Relaxed crystal structures

Ga4SnSe7 (Pc), relaxed in r2SCAN+rVV10:
{"group": "Pc", "cell": {"a": 7.6, "b": 6.683, "c": 13.056, "beta": 106.81}, "sites": [["Ga", "2a", 0, 0.0616, 0], ["Ga", "2a", 0.2494, 0.4238, 0.5075], ["Ga", "2a", 0.3727, 0.2473, 0.2426], ["Ga", "2a", 0.503, 0.0733, 0.0026], ["Sn", "2a", 0.847, 0.3679, 0.1941], ["Se", "2a", 0.0912, 0.0579, 0.1939], ["Se", "2a", 0.2113, 0.2446, 0.923], ["Se", "2a", 0.3736, 0.4132, 0.6949], ["Se", "2a", 0.4872, 0.2681, 0.4391], ["Se", "2a", 0.6094, 0.053, 0.1963], ["Se", "2a", 0.7293, 0.2678, 0.9535], ["Se", "2a", 0.9542, 0.2745, 0.4347]]}

Ga2Se3 (P3m1), relaxed in r2SCAN+rVV10:
{"group": "P3m1", "cell": {"a": 3.786, "c": 9.442}, "sites": [["Se", "1a", 0, 0, 0], ["Ga", "1b", "1/3", "2/3", 0.1326], ["Se", "1c", "2/3", "1/3", 0.2979], ["Ga", "1c", "2/3", "1/3", 0.5461], ["Se", "1b", "1/3", "2/3", 0.6633]]}

Ga6Se7 (P3m1), relaxed in r2SCAN+rVV10:
{"group": "P3m1", "cell": {"a": 3.767, "c": 25.59}, "sites": [["Se", "1a", 0, 0, 0], ["Ga", "1b", "1/3", "2/3", 0.0485], ["Se", "1c", "2/3", "1/3", 0.1107], ["Ga", "1c", "2/3", "1/3", 0.2018], ["Se", "1b", "1/3", "2/3", 0.2458], ["Se", "1a", 0, 0, 0.3735], ["Ga", "1b", "1/3", "2/3", 0.4189], ["Ga", "1b", "1/3", "2/3", 0.514], ["Se", "1a", 0, 0, 0.5589], ["Se", "1b", "1/3", "2/3", 0.6884], ["Ga", "1a", 0, 0, 0.7338], ["Ga", "1a", 0, 0, 0.8288], ["Se", "1b", "1/3", "2/3", 0.8737]]}

Ga8Se9 (P3m1), relaxed in r2SCAN+rVV10:
{"group": "P3m1", "cell": {"a": 3.763, "c": 33.677}, "sites": [["Se", "1a", 0, 0, 0], ["Ga", "1b", "1/3", "2/3", 0.0369], ["Se", "1c", "2/3", "1/3", 0.0842], ["Ga", "1c", "2/3", "1/3", 0.1534], ["Se", "1a", 0, 0, 0.187], ["Se", "1c", "2/3", "1/3", 0.2854], ["Ga", "1a", 0, 0, 0.3199], ["Ga", "1a", 0, 0, 0.3921], ["Se", "1c", "2/3", "1/3", 0.4264], ["Se", "1a", 0, 0, 0.5245], ["Ga", "1c", "2/3", "1/3", 0.5589], ["Ga", "1c", "2/3", "1/3", 0.6311], ["Se", "1a", 0, 0, 0.6653], ["Se", "1c", "2/3", "1/3", 0.763], ["Ga", "1a", 0, 0, 0.7974], ["Ga", "1a", 0, 0, 0.8697], ["Se", "1c", "2/3", "1/3", 0.9039]]}
